Relaxed structures from a DFT study of HNEtMe adsorbed on Si(100)-(2×1), with one H on each dimer atom

They can include metastable forms and reference structures, such as a clean host or a free molecule. Learned potentials proposed many of the starting structures, and made any amorphous part.

A slab (C3H33NSi56), relaxed in r2SCAN+rVV10 with the first 32 atoms held:
93
Lattice="10.8715 0 0 0 10.8715 0 0 0 31" pbc="T T F"
H 0.806 0.806 5.006
H 6.239 0.804 5
H 1.912 1.912 5.006
H 7.35 1.914 5
H 3.524 3.524 5.006
H 8.957 3.522 5
H 4.63 4.63 5.006
H 10.068 4.632 5
H 0.804 6.239 5
H 6.242 6.242 5.006
H 7.348 7.348 5.006
H 1.914 7.35 5
H 3.522 8.957 5
H 8.959 8.959 5.006
H 4.632 10.068 5
H 10.066 10.066 5.006
Si 0 0 5.928
Si 5.436 0 5.928
Si 2.718 2.718 5.928
Si 8.154 2.718 5.928
Si 0 5.436 5.928
Si 5.436 5.436 5.928
Si 2.718 8.154 5.928
Si 8.154 8.154 5.928
Si 4.077 1.359 7.287
Si 9.513 1.359 7.287
Si 1.359 4.077 7.287
Si 6.795 4.077 7.287
Si 4.077 6.795 7.287
Si 9.513 6.795 7.287
Si 1.359 9.513 7.287
Si 6.795 9.513 7.287
Si 8.131 0.025 8.643
Si 5.459 2.699 8.644
Si 10.847 2.742 8.643
Si 8.174 5.413 8.645
Si 2.696 5.459 8.645
Si 0.028 8.13 8.642
Si 5.413 8.175 8.645
Si 2.742 10.845 8.642
Si 1.358 1.355 9.911
Si 4.08 4.081 9.922
Si 6.79 6.792 9.923
Si 9.518 9.513 9.911
Si 6.795 1.364 10.083
Si 9.51 4.077 10.085
Si 1.361 6.795 10.086
Si 4.076 9.509 10.086
Si 0 0.001 11.232
Si 2.719 2.711 11.222
Si 8.164 8.151 11.221
Si 5.428 5.442 11.253
Si 5.436 0.003 11.476
Si 8.15 2.723 11.491
Si 0.001 5.434 11.482
Si 2.72 8.15 11.494
Si 9.591 1.285 12.726
Si 4.002 1.436 12.718
Si 1.444 3.997 12.708
Si 6.713 4.155 12.741
Si 9.438 6.87 12.723
Si 6.88 9.439 12.698
Si 1.282 9.59 12.725
Si 4.145 6.72 12.762
Si 2.214 0.508 13.94
Si 0.513 2.215 13.935
Si 7.645 5.954 13.949
Si 5.955 7.668 13.937
Si 10.364 8.662 13.942
Si 8.659 10.363 13.935
Si 4.92 3.22 13.953
Si 3.213 4.914 13.963
H 2.592 0.13 15.335
H 0.14 2.599 15.331
H 5.299 2.798 15.332
H 2.741 5.236 15.336
H 8.034 5.592 15.346
H 5.637 8.136 15.314
H 10.741 8.285 15.338
H 8.269 10.735 15.329
H 3.124 7.513 16.017
H 5.723 6.594 16.935
N 5.044 5.841 16.963
H 6.555 4.398 17.1
C 3.332 7.61 17.084
H 4.064 8.412 17.211
H 4.941 3.839 17.543
C 5.634 4.681 17.611
H 3.087 5.523 17.556
H 2.413 7.914 17.587
C 3.849 6.304 17.657
H 5.858 4.844 18.678
H 4.029 6.418 18.741

A slab (C3H33NSi56), relaxed in r2SCAN+rVV10 with the first 32 atoms held:
93
Lattice="10.8715 0 0 0 10.8715 0 0 0 31" pbc="T T F"
H 0.806 0.806 5.006
H 6.239 0.804 5
H 1.912 1.912 5.006
H 7.35 1.914 5
H 3.524 3.524 5.006
H 8.957 3.522 5
H 4.63 4.63 5.006
H 10.068 4.632 5
H 0.804 6.239 5
H 6.242 6.242 5.006
H 7.348 7.348 5.006
H 1.914 7.35 5
H 3.522 8.957 5
H 8.959 8.959 5.006
H 4.632 10.068 5
H 10.066 10.066 5.006
Si 0 0 5.928
Si 5.436 0 5.928
Si 2.718 2.718 5.928
Si 8.154 2.718 5.928
Si 0 5.436 5.928
Si 5.436 5.436 5.928
Si 2.718 8.154 5.928
Si 8.154 8.154 5.928
Si 4.077 1.359 7.287
Si 9.513 1.359 7.287
Si 1.359 4.077 7.287
Si 6.795 4.077 7.287
Si 4.077 6.795 7.287
Si 9.513 6.795 7.287
Si 1.359 9.513 7.287
Si 6.795 9.513 7.287
Si 8.131 0.025 8.644
Si 5.459 2.699 8.644
Si 10.847 2.742 8.644
Si 8.173 5.413 8.645
Si 2.695 5.46 8.645
Si 0.028 8.13 8.642
Si 5.412 8.176 8.645
Si 2.741 10.845 8.642
Si 1.358 1.355 9.912
Si 4.079 4.082 9.922
Si 6.79 6.792 9.923
Si 9.518 9.513 9.911
Si 6.795 1.365 10.082
Si 9.509 4.078 10.085
Si 1.36 6.795 10.086
Si 4.075 9.51 10.086
Si -0.001 0.001 11.232
Si 2.719 2.712 11.222
Si 8.163 8.151 11.221
Si 5.427 5.443 11.253
Si 5.436 0.004 11.476
Si 8.149 2.724 11.491
Si -0.001 5.434 11.482
Si 2.719 8.151 11.494
Si 9.589 1.285 12.725
Si 4.001 1.437 12.72
Si 1.442 3.997 12.707
Si 6.712 4.157 12.741
Si 9.436 6.87 12.725
Si 6.88 9.439 12.696
Si 1.281 9.591 12.726
Si 4.143 6.721 12.76
Si 2.212 0.509 13.941
Si 0.512 2.216 13.935
Si 5.953 7.671 13.935
Si 10.362 8.662 13.942
Si 8.657 10.364 13.934
Si 4.919 3.222 13.953
Si 3.209 4.917 13.962
Si 7.642 5.956 13.951
H 2.59 0.133 15.337
H 0.139 2.6 15.33
H 5.3 2.808 15.334
H 2.735 5.24 15.333
H 8.025 5.592 15.35
H 5.638 8.146 15.31
H 10.736 8.286 15.339
H 8.267 10.734 15.328
H 3.028 7.661 15.905
N 4.878 5.977 16.976
H 5.592 6.698 16.974
C 3.211 7.794 16.974
H 3.961 8.581 17.09
H 6.318 4.473 17.193
H 2.288 8.144 17.439
H 4.66 3.981 17.54
H 2.894 5.734 17.51
C 3.673 6.498 17.611
C 5.382 4.793 17.653
H 5.552 4.943 18.731
H 3.818 6.646 18.696

A slab (C3H33NSi56), relaxed in r2SCAN+rVV10 with the first 32 atoms held:
93
Lattice="10.8715 0 0 0 10.8715 0 0 0 31" pbc="T T F"
H 0.806 0.806 5.006
H 6.239 0.804 5
H 1.912 1.912 5.006
H 7.35 1.914 5
H 3.524 3.524 5.006
H 8.957 3.522 5
H 4.63 4.63 5.006
H 10.068 4.632 5
H 0.804 6.239 5
H 6.242 6.242 5.006
H 7.348 7.348 5.006
H 1.914 7.35 5
H 3.522 8.957 5
H 8.959 8.959 5.006
H 4.632 10.068 5
H 10.066 10.066 5.006
Si 0 0 5.928
Si 5.436 0 5.928
Si 2.718 2.718 5.928
Si 8.154 2.718 5.928
Si 0 5.436 5.928
Si 5.436 5.436 5.928
Si 2.718 8.154 5.928
Si 8.154 8.154 5.928
Si 4.077 1.359 7.287
Si 9.513 1.359 7.287
Si 1.359 4.077 7.287
Si 6.795 4.077 7.287
Si 4.077 6.795 7.287
Si 9.513 6.795 7.287
Si 1.359 9.513 7.287
Si 6.795 9.513 7.287
Si 8.133 0.024 8.645
Si 5.463 2.694 8.642
Si 10.849 2.739 8.645
Si 8.178 5.41 8.643
Si 2.695 5.461 8.643
Si 0.024 8.134 8.644
Si 5.411 8.177 8.643
Si 2.739 10.848 8.645
Si 1.355 1.356 9.923
Si 4.082 4.078 9.911
Si 6.794 6.793 9.912
Si 9.516 9.517 9.922
Si 6.798 1.359 10.086
Si 9.513 4.073 10.085
Si 1.36 6.8 10.083
Si 4.075 9.513 10.085
Si 2.726 2.718 11.222
Si 5.436 5.436 11.231
Si 8.153 8.149 11.223
Si 10.867 0.003 11.253
Si 8.157 2.714 11.494
Si 0.001 5.438 11.476
Si 2.716 8.158 11.491
Si 5.438 10.87 11.482
Si 4.003 1.436 12.719
Si 1.443 4.003 12.703
Si 6.719 4.155 12.725
Si 4.156 6.72 12.725
Si 9.438 6.873 12.715
Si 6.878 9.435 12.713
Si 1.28 9.589 12.744
Si 9.584 1.282 12.757
Si 2.213 0.519 13.946
Si 0.521 2.228 13.938
Si 4.928 3.225 13.94
Si 3.224 4.928 13.936
Si 7.651 5.945 13.938
Si 5.949 7.65 13.937
Si 10.357 8.653 13.953
Si 8.654 10.35 13.963
H 2.616 0.166 15.341
H 0.193 2.675 15.32
H 5.304 2.847 15.336
H 2.838 5.3 15.33
H 8.03 5.568 15.334
H 5.574 8.031 15.332
H 10.727 8.223 15.33
H 8.201 10.684 15.341
H 8.755 1.917 16.25
H 0.517 0.983 16.904
N 10.743 0.203 16.966
H 1.425 9.666 16.958
C 9.024 1.94 17.307
H 9.755 2.74 17.45
H 10.748 9.074 17.558
C 0.552 9.931 17.555
H 8.825 10.694 17.65
C 9.585 0.605 17.757
H 8.134 2.194 17.884
H 0.875 10.105 18.594
H 9.83 0.653 18.833

A slab (C3H33NSi56), relaxed in r2SCAN+rVV10 with the first 32 atoms held:
93
Lattice="10.8715 0 0 0 10.8715 0 0 0 31" pbc="T T F"
H 0.806 0.806 5.006
H 6.239 0.804 5
H 1.912 1.912 5.006
H 7.35 1.914 5
H 3.524 3.524 5.006
H 8.957 3.522 5
H 4.63 4.63 5.006
H 10.068 4.632 5
H 0.804 6.239 5
H 6.242 6.242 5.006
H 7.348 7.348 5.006
H 1.914 7.35 5
H 3.522 8.957 5
H 8.959 8.959 5.006
H 4.632 10.068 5
H 10.066 10.066 5.006
Si 0 0 5.928
Si 5.436 0 5.928
Si 2.718 2.718 5.928
Si 8.154 2.718 5.928
Si 0 5.436 5.928
Si 5.436 5.436 5.928
Si 2.718 8.154 5.928
Si 8.154 8.154 5.928
Si 4.077 1.359 7.287
Si 9.513 1.359 7.287
Si 1.359 4.077 7.287
Si 6.795 4.077 7.287
Si 4.077 6.795 7.287
Si 9.513 6.795 7.287
Si 1.359 9.513 7.287
Si 6.795 9.513 7.287
Si 8.131 0.024 8.643
Si 5.46 2.696 8.642
Si 10.849 2.741 8.645
Si 8.178 5.412 8.644
Si 2.693 5.459 8.643
Si 0.023 8.13 8.642
Si 5.413 8.177 8.644
Si 2.74 10.849 8.644
Si 1.359 1.359 9.92
Si 4.077 4.077 9.915
Si 6.795 6.794 9.918
Si 9.512 9.512 9.915
Si 6.798 1.364 10.082
Si 9.513 4.077 10.087
Si 1.354 6.791 10.083
Si 4.076 9.512 10.083
Si 10.869 -0.001 11.233
Si 2.719 2.72 11.233
Si 5.434 5.434 11.231
Si 8.156 8.153 11.232
Si 5.439 0.005 11.477
Si 8.155 2.72 11.491
Si 10.869 5.434 11.492
Si 2.712 8.15 11.477
Si 9.589 1.28 12.731
Si 4.007 1.436 12.72
Si 1.437 3.998 12.731
Si 6.716 4.157 12.728
Si 4.145 6.717 12.717
Si 9.432 6.871 12.732
Si 6.871 9.442 12.715
Si 1.28 9.582 12.72
Si 2.224 0.493 13.931
Si 0.525 2.192 13.935
Si 4.93 3.225 13.947
Si 3.227 4.928 13.948
Si 7.622 5.963 13.935
Si 5.926 7.662 13.927
Si 10.364 8.66 13.948
Si 8.658 10.361 13.945
H 2.597 0.121 15.328
H 0.188 2.533 15.346
H 5.311 2.847 15.341
H 2.855 5.31 15.343
H 7.956 5.622 15.343
H 5.552 8.039 15.323
H 10.745 8.285 15.343
H 8.272 10.732 15.338
H 10.559 5.01 15.556
H 8.867 3.253 15.809
C 10.54 5.134 16.656
C 8.888 3.38 16.911
H 9.835 5.94 16.876
H 0.659 5.455 16.981
H 8.096 4.1 17.145
H 9.375 1.318 17.336
H 7.645 1.65 17.26
H 0.003 3.235 17.305
N 10.146 3.938 17.371
C 8.605 2.053 17.586
H 8.585 2.17 18.67
